Relaxed structures from a DFT study of Zn on Ga's site at the Ga core of the 90° Shockley partial in GaP (F-43m)

They can include metastable forms and reference structures, such as a clean host or a free molecule. Learned potentials proposed many of the starting structures, and made any amorphous part.

The defect in the perfect supercell (Ga287P288Zn), relaxed in r2SCAN:
576
Lattice="20.0321 -18.8864 0 20.0321 18.8864 0 0 0 15.4207" pbc="T T T"
P 20.031 -16.527 0
Ga 22.256 -15.74 0
P 15.581 -13.378 0
P 22.256 -13.379 0
Ga 17.806 -12.592 0
Ga 24.482 -12.591 0
P 11.129 -10.23 0
P 17.806 -10.23 0
P 24.482 -10.231 0
Ga 13.354 -9.444 0
Ga 20.032 -9.444 0
P 13.355 -7.082 0
P 20.031 -7.082 0
P 26.704 -7.083 0.004
Ga 8.902 -6.296 0
Ga 15.581 -6.296 0
Ga 22.259 -6.297 0
P 8.903 -3.934 0
P 15.581 -3.934 0
P 22.26 -3.936 0
Ga 24.488 -3.152 -0.001
Ga 4.449 -3.148 0
Ga 11.129 -3.147 0
Ga 17.808 -3.148 0
P 4.451 -0.787 0
P 11.129 -0.785 0
P 17.808 -0.786 0
P 24.486 -0.789 -0.001
P 31.161 -0.786 0.002
P 37.838 -0.789 -0.001
Ga 6.676 0.001 0
Ga 13.355 0.002 0
Ga 20.034 0 0
Ga 26.714 -0.005 -0.002
P 6.677 2.362 0
P 13.355 2.364 0
P 20.033 2.361 0
P 26.711 2.358 -0.001
P 33.387 2.361 0
Ga 22.259 3.147 0
Ga 28.936 3.145 0
Ga 35.613 3.146 0
Ga 8.903 3.151 0
Ga 15.58 3.152 0
P 8.904 5.511 -0.001
P 15.579 5.512 -0.001
P 22.258 5.508 -0.001
P 28.935 5.508 0
Ga 11.128 6.309 -0.001
Ga 17.804 6.3 0
Ga 24.483 6.295 0
Ga 31.161 6.293 0
P 17.804 8.659 -0.001
P 24.483 8.656 0
Ga 20.028 9.445 0
Ga 26.708 9.443 0
Ga 13.358 9.471 0.009
P 20.031 11.805 -0.002
P 26.71 11.804 0
Ga 15.556 12.576 0.009
Ga 22.255 12.591 0
P 22.257 14.952 -0.001
Ga 17.795 15.733 -0.001
Ga 20.029 18.884 0
Ga 18.918 -15.741 1.927
P 18.918 -13.378 1.928
P 25.597 -13.377 1.927
Ga 14.467 -12.592 1.928
Ga 21.144 -12.592 1.928
P 14.467 -10.23 1.928
P 21.144 -10.231 1.928
P 27.824 -10.228 1.926
Ga 10.015 -9.444 1.928
Ga 16.693 -9.444 1.928
Ga 23.37 -9.444 1.928
P 10.016 -7.082 1.927
P 16.693 -7.082 1.928
P 23.367 -7.083 1.929
P 30.053 -7.078 1.919
Ga 12.241 -6.296 1.928
Ga 18.919 -6.296 1.928
Ga 25.595 -6.3 1.927
Ga 32.295 -6.313 1.91
P 5.564 -3.934 1.927
P 12.242 -3.933 1.927
P 18.92 -3.935 1.927
P 25.6 -3.937 1.927
P 32.273 -3.942 1.919
Ga 27.831 -3.157 1.919
Ga 34.496 -3.158 1.92
Ga 7.789 -3.147 1.928
Ga 14.468 -3.147 1.927
Ga 21.147 -3.149 1.927
P 1.113 -0.787 1.927
P 7.79 -0.786 1.927
P 14.468 -0.785 1.927
P 21.147 -0.788 1.927
P 27.825 -0.791 1.926
P 34.499 -0.791 1.925
Ga 3.337 0 1.928
Ga 10.015 0.002 1.928
Ga 16.694 0.001 1.927
Ga 23.374 -0.002 1.927
Ga 30.05 -0.003 1.926
Ga 36.723 -0.004 1.926
P 3.338 2.361 1.927
P 10.016 2.362 1.927
P 16.694 2.362 1.927
P 23.372 2.36 1.927
P 30.048 2.361 1.928
P 36.725 2.359 1.927
Ga 5.564 3.149 1.928
Ga 18.92 3.149 1.927
Ga 25.598 3.145 1.927
Ga 32.274 3.145 1.927
Ga 12.241 3.152 1.927
P 12.242 5.512 1.926
P 18.919 5.509 1.927
P 25.597 5.507 1.927
P 32.274 5.508 1.928
Ga 7.791 6.299 1.927
Ga 14.469 6.297 1.93
Ga 21.144 6.296 1.927
Ga 27.822 6.294 1.928
P 14.469 8.652 1.929
P 21.145 8.657 1.927
P 27.822 8.656 1.927
Ga 10.02 9.449 1.921
Ga 16.691 9.446 1.93
Ga 23.369 9.443 1.927
P 16.702 11.806 1.929
P 23.371 11.804 1.926
Ga 18.92 12.589 1.93
Ga 25.596 12.591 1.927
P 18.919 14.952 1.925
Ga 21.142 15.737 1.927
Ga 28.943 -6.301 3.847
Ga 31.167 -3.157 3.846
P 20.032 -16.526 3.855
Ga 22.257 -15.739 3.855
P 15.58 -13.379 3.855
P 22.258 -13.378 3.855
Ga 17.806 -12.592 3.855
Ga 24.484 -12.59 3.855
P 11.129 -10.23 3.855
P 17.805 -10.23 3.855
P 24.484 -10.23 3.855
Ga 13.354 -9.444 3.855
Ga 20.032 -9.444 3.856
Ga 26.712 -9.443 3.853
P 13.354 -7.082 3.855
P 20.03 -7.083 3.856
P 26.711 -7.082 3.854
Ga 8.903 -6.296 3.855
Ga 15.58 -6.295 3.855
Ga 22.257 -6.297 3.856
P 8.903 -3.934 3.855
P 15.581 -3.934 3.855
P 22.259 -3.935 3.855
P 28.938 -3.938 3.852
P 35.611 -3.937 3.852
Ga 24.488 -3.151 3.854
Ga 4.45 -3.147 3.855
Ga 11.129 -3.147 3.855
Ga 17.808 -3.148 3.855
P 4.452 -0.786 3.855
P 11.129 -0.786 3.855
P 17.807 -0.787 3.854
P 24.485 -0.789 3.855
P 31.162 -0.791 3.853
P 37.838 -0.788 3.854
Ga 6.676 0.001 3.855
Ga 13.355 0.002 3.855
Ga 20.034 0 3.855
Ga 26.713 -0.005 3.854
Ga 33.387 -0.006 3.853
P 6.678 2.362 3.855
P 13.355 2.363 3.855
P 20.033 2.361 3.854
P 26.71 2.358 3.855
P 33.387 2.359 3.855
Ga 15.582 3.147 3.856
Ga 22.259 3.147 3.855
Ga 28.936 3.146 3.856
Ga 35.612 3.145 3.855
Ga 8.903 3.151 3.855
P 8.904 5.511 3.855
P 15.582 5.506 3.857
P 22.258 5.508 3.854
P 28.935 5.508 3.855
Ga 11.13 6.3 3.855
Ga 17.807 6.296 3.856
Ga 24.484 6.294 3.855
Ga 31.161 6.294 3.855
P 11.13 8.659 3.853
P 17.808 8.656 3.855
P 24.484 8.656 3.854
Ga 13.358 9.445 3.854
Ga 20.032 9.443 3.856
Ga 26.709 9.443 3.855
P 13.355 11.805 3.859
P 20.037 11.804 3.856
P 26.71 11.804 3.854
Ga 15.58 12.586 3.854
Ga 22.26 12.591 3.856
P 22.258 14.952 3.854
Ga 17.803 15.735 3.854
Ga 20.03 18.885 3.855
Ga 18.918 -15.74 5.783
P 18.919 -13.378 5.783
P 25.597 -13.377 5.783
Ga 14.467 -12.593 5.783
Ga 21.145 -12.591 5.783
P 14.467 -10.23 5.783
P 21.145 -10.23 5.783
P 27.824 -10.228 5.783
Ga 10.015 -9.444 5.783
Ga 16.693 -9.444 5.783
Ga 23.372 -9.444 5.783
P 10.016 -7.082 5.782
P 16.692 -7.082 5.783
P 23.372 -7.082 5.782
P 30.049 -7.081 5.782
Ga 12.241 -6.295 5.783
Ga 18.918 -6.296 5.783
Ga 25.601 -6.298 5.783
Ga 32.279 -6.3 5.783
P 5.565 -3.934 5.782
P 12.242 -3.934 5.783
P 18.92 -3.934 5.783
P 25.599 -3.936 5.782
P 32.273 -3.936 5.781
Ga 27.828 -3.154 5.782
Ga 34.499 -3.154 5.782
Ga 7.79 -3.147 5.783
Ga 14.468 -3.147 5.783
Ga 21.147 -3.149 5.783
P 1.113 -0.787 5.782
P 7.791 -0.786 5.782
P 14.468 -0.786 5.783
P 21.146 -0.787 5.782
P 27.824 -0.79 5.782
P 34.499 -0.79 5.782
Ga 3.337 0 5.783
Ga 10.016 0.002 5.783
Ga 16.695 -0.001 5.783
Ga 23.373 -0.002 5.782
Ga 30.051 -0.006 5.782
Ga 36.724 -0.004 5.782
P 3.339 2.361 5.783
P 10.016 2.363 5.783
P 16.695 2.36 5.783
P 23.371 2.36 5.782
P 30.049 2.358 5.782
P 36.725 2.359 5.782
Ga 5.564 3.149 5.783
Ga 18.92 3.148 5.783
Ga 25.598 3.145 5.782
Ga 32.274 3.144 5.782
Ga 12.242 3.151 5.783
P 12.242 5.511 5.783
P 18.921 5.508 5.783
P 25.597 5.507 5.782
P 32.274 5.508 5.782
Ga 7.791 6.298 5.783
Ga 14.469 6.297 5.784
Ga 21.146 6.295 5.783
Ga 27.822 6.295 5.782
P 14.469 8.656 5.783
P 21.147 8.656 5.782
P 27.822 8.657 5.782
Ga 10.02 9.445 5.783
Ga 16.694 9.443 5.783
Ga 23.371 9.443 5.783
P 16.696 11.804 5.782
P 23.375 11.804 5.782
Ga 18.92 12.59 5.783
Ga 25.598 12.591 5.783
P 18.919 14.952 5.782
Ga 21.143 15.738 5.783
P 20.032 -16.526 7.71
Ga 22.257 -15.739 7.71
P 15.58 -13.379 7.71
P 22.258 -13.378 7.71
Ga 17.806 -12.592 7.71
Ga 24.484 -12.59 7.711
P 11.129 -10.23 7.71
P 17.805 -10.23 7.71
P 24.484 -10.229 7.71
Ga 13.354 -9.444 7.71
Ga 20.032 -9.444 7.71
Ga 26.712 -9.443 7.712
P 13.354 -7.082 7.71
P 20.03 -7.082 7.709
P 26.711 -7.082 7.71
Ga 8.903 -6.295 7.711
Ga 15.58 -6.295 7.711
Ga 22.257 -6.297 7.709
Ga 28.943 -6.301 7.717
P 8.903 -3.934 7.71
P 15.581 -3.934 7.71
P 22.259 -3.935 7.71
P 28.938 -3.937 7.711
P 35.612 -3.936 7.711
Ga 24.488 -3.151 7.711
Ga 31.167 -3.156 7.716
Ga 4.45 -3.147 7.71
Ga 11.129 -3.147 7.71
Ga 17.807 -3.148 7.711
P 4.452 -0.786 7.71
P 11.129 -0.786 7.71
P 17.807 -0.787 7.711
P 24.485 -0.788 7.71
P 31.161 -0.79 7.71
P 37.838 -0.788 7.71
Ga -0.002 -0.002 7.71
Ga 6.677 0.001 7.71
Ga 13.355 0.002 7.711
Ga 20.034 0 7.711
Ga 26.713 -0.005 7.711
Ga 33.387 -0.006 7.712
P 6.678 2.362 7.71
P 13.355 2.363 7.711
P 20.033 2.361 7.711
P 26.71 2.359 7.71
P 33.387 2.359 7.71
Ga 15.581 3.148 7.71
Ga 22.259 3.147 7.711
Ga 28.936 3.146 7.709
Ga 35.612 3.145 7.71
Ga 8.903 3.151 7.71
P 8.904 5.511 7.711
P 15.582 5.507 7.71
P 22.259 5.508 7.71
P 28.935 5.509 7.709
Ga 11.13 6.3 7.711
Ga 17.807 6.296 7.71
Ga 24.484 6.295 7.711
Ga 31.161 6.294 7.71
P 11.13 8.66 7.712
P 17.808 8.656 7.71
P 24.484 8.656 7.71
Ga 13.358 9.445 7.712
Ga 20.032 9.443 7.71
Ga 26.709 9.443 7.711
P 13.355 11.805 7.706
P 20.037 11.804 7.708
P 26.71 11.805 7.711
Ga 15.58 12.586 7.712
Ga 22.26 12.591 7.71
P 22.259 14.952 7.71
Ga 17.803 15.735 7.711
Ga 18.918 -15.74 9.638
P 18.919 -13.378 9.638
P 25.597 -13.377 9.638
Ga 14.467 -12.592 9.638
Ga 21.144 -12.592 9.638
P 14.467 -10.23 9.638
P 21.144 -10.23 9.637
P 27.824 -10.228 9.639
Ga 10.015 -9.444 9.638
Ga 16.693 -9.444 9.638
Ga 23.37 -9.444 9.638
P 10.016 -7.082 9.638
P 16.693 -7.082 9.638
P 23.367 -7.083 9.635
P 30.053 -7.078 9.644
Ga 12.241 -6.295 9.638
Ga 18.919 -6.296 9.638
Ga 25.594 -6.299 9.638
P 5.565 -3.934 9.638
P 12.242 -3.933 9.638
P 18.92 -3.935 9.638
P 25.599 -3.936 9.637
P 32.273 -3.941 9.643
Ga 27.831 -3.156 9.645
Ga 34.496 -3.157 9.644
Ga 7.789 -3.147 9.638
Ga 14.468 -3.147 9.638
Ga 21.147 -3.149 9.638
P 1.113 -0.787 9.637
P 7.79 -0.786 9.638
P 14.468 -0.785 9.638
P 21.147 -0.788 9.638
P 27.824 -0.791 9.637
P 34.499 -0.79 9.639
Ga 3.337 0 9.638
Ga 10.015 0.002 9.638
Ga 16.694 0.001 9.639
Ga 23.374 -0.002 9.639
Ga 30.05 -0.001 9.637
Ga 36.723 -0.004 9.639
P 3.339 2.361 9.638
P 10.016 2.363 9.638
P 16.694 2.362 9.639
P 23.372 2.36 9.638
P 30.048 2.362 9.636
P 36.725 2.36 9.638
Ga 5.564 3.149 9.638
Ga 18.92 3.149 9.639
Ga 25.598 3.145 9.638
Ga 32.274 3.145 9.637
Ga 12.241 3.152 9.639
P 12.242 5.512 9.639
P 18.919 5.509 9.639
P 25.597 5.508 9.638
P 32.274 5.509 9.637
Ga 7.791 6.299 9.639
Ga 14.469 6.297 9.637
Ga 21.145 6.296 9.638
Ga 27.822 6.294 9.638
P 14.469 8.653 9.637
P 21.145 8.657 9.638
P 27.822 8.656 9.638
Ga 10.02 9.45 9.645
Ga 16.691 9.446 9.637
Ga 23.37 9.443 9.638
P 16.701 11.806 9.635
P 23.371 11.805 9.638
Ga 18.92 12.59 9.635
Ga 25.596 12.591 9.638
P 18.919 14.952 9.638
Ga 21.142 15.738 9.638
Ga 32.294 -6.312 9.656
P 20.032 -16.526 11.565
Ga 22.256 -15.739 11.565
P 15.581 -13.377 11.565
P 22.257 -13.378 11.565
Ga 17.806 -12.591 11.566
Ga 24.482 -12.591 11.566
P 11.129 -10.23 11.565
P 17.806 -10.23 11.565
P 24.482 -10.231 11.565
Ga 13.354 -9.444 11.566
Ga 20.032 -9.444 11.566
Ga 26.709 -9.442 11.569
P 13.355 -7.082 11.565
P 20.031 -7.082 11.565
P 26.703 -7.082 11.56
Ga 8.902 -6.296 11.566
Ga 15.581 -6.295 11.566
Ga 22.259 -6.297 11.566
Ga 28.939 -6.313 11.589
P 8.903 -3.934 11.565
P 15.581 -3.934 11.565
P 22.26 -3.936 11.565
P 28.943 -3.942 11.566
P 35.609 -3.939 11.57
Ga 24.488 -3.152 11.566
Ga 31.176 -3.154 11.588
Ga 4.449 -3.148 11.566
Ga 11.129 -3.147 11.566
Ga 17.808 -3.148 11.566
P 4.451 -0.787 11.565
P 11.129 -0.785 11.566
P 17.808 -0.786 11.566
P 24.486 -0.789 11.565
P 31.16 -0.784 11.56
P 37.838 -0.788 11.566
Ga 6.676 0.001 11.566
Ga 13.355 0.002 11.566
Ga 20.034 0 11.566
Ga 26.714 -0.005 11.566
Ga 33.386 -0.004 11.568
P 6.677 2.362 11.566
P 13.355 2.364 11.566
P 20.033 2.361 11.566
P 26.711 2.358 11.565
P 33.387 2.361 11.564
Ga 22.259 3.147 11.566
Ga 28.936 3.145 11.565
Ga 35.612 3.146 11.566
Ga 8.903 3.151 11.566
Ga 15.58 3.152 11.566
P 8.904 5.511 11.566
P 15.579 5.512 11.567
P 22.258 5.509 11.566
P 28.935 5.508 11.565
Ga 11.128 6.309 11.567
Ga 17.805 6.3 11.566
Ga 24.483 6.295 11.566
Ga 31.161 6.293 11.565
P 11.132 8.666 11.571
P 17.804 8.659 11.566
P 24.484 8.656 11.566
Ga 20.028 9.445 11.566
Ga 26.708 9.443 11.566
Ga 13.358 9.472 11.559
P 13.351 11.812 11.573
P 20.031 11.806 11.566
P 26.71 11.805 11.565
Ga 15.556 12.577 11.557
Ga 22.255 12.591 11.566
P 22.257 14.952 11.565
Ga 17.796 15.733 11.566
Ga 20.029 18.884 11.565
Ga 18.92 -15.738 13.493
P 18.919 -13.377 13.493
P 25.593 -13.381 13.493
Ga 14.468 -12.593 13.493
Ga 21.145 -12.591 13.493
P 14.467 -10.23 13.493
P 21.144 -10.23 13.493
P 27.818 -10.236 13.493
Ga 10.015 -9.444 13.493
Ga 16.693 -9.444 13.493
Ga 23.371 -9.444 13.493
Ga 30.036 -9.416 13.494
P 10.016 -7.082 13.493
P 16.693 -7.082 13.493
P 23.37 -7.083 13.493
P 30.058 -7.078 13.491
Ga 12.242 -6.296 13.493
Ga 18.92 -6.296 13.493
Ga 25.599 -6.301 13.493
Zn 32.272 -6.301 13.493
P 5.564 -3.934 13.493
P 12.242 -3.933 13.493
P 18.92 -3.935 13.493
P 25.601 -3.938 13.492
P 32.277 -3.945 13.49
Ga 27.833 -3.158 13.493
Ga 34.472 -3.152 13.493
Ga 7.789 -3.147 13.493
Ga 14.468 -3.147 13.493
Ga 21.148 -3.149 13.493
P 1.112 -0.788 13.493
P 7.79 -0.786 13.493
P 14.468 -0.785 13.493
P 21.147 -0.788 13.493
P 27.826 -0.791 13.492
P 34.506 -0.783 13.492
Ga 3.336 -0.002 13.493
Ga 10.015 0.002 13.493
Ga 16.695 0.001 13.493
Ga 23.374 -0.002 13.493
Ga 30.053 -0.006 13.492
Ga 36.725 0.001 13.493
P 3.337 2.359 13.493
P 10.016 2.364 13.493
P 16.694 2.362 13.493
P 23.372 2.36 13.493
P 30.049 2.36 13.492
P 36.728 2.364 13.493
Ga 5.562 3.146 13.493
Ga 18.92 3.15 13.493
Ga 25.598 3.145 13.493
Ga 32.274 3.144 13.493
Ga 12.241 3.154 13.493
P 12.242 5.514 13.493
P 18.919 5.51 13.493
P 25.597 5.508 13.493
P 32.274 5.508 13.493
Ga 7.786 6.295 13.494
Ga 14.466 6.309 13.494
Ga 21.144 6.297 13.493
Ga 27.822 6.294 13.493
P 14.461 8.666 13.493
P 21.144 8.658 13.493
P 27.822 8.656 13.493
Ga 23.369 9.443 13.493
Ga 16.684 9.451 13.493
P 16.685 11.809 13.493
P 23.371 11.805 13.493
Ga 18.907 12.588 13.493
Ga 25.595 12.591 13.493
P 18.917 14.951 13.492
Ga 21.14 15.736 13.493
Ga 26.709 -9.443 15.418
Ga 28.94 -6.314 15.395
P 28.944 -3.943 15.418
P 35.608 -3.94 15.414
Ga 31.178 -3.156 15.395
Ga 33.386 -0.005 15.418
P 11.132 8.666 15.415
P 13.351 11.811 15.41
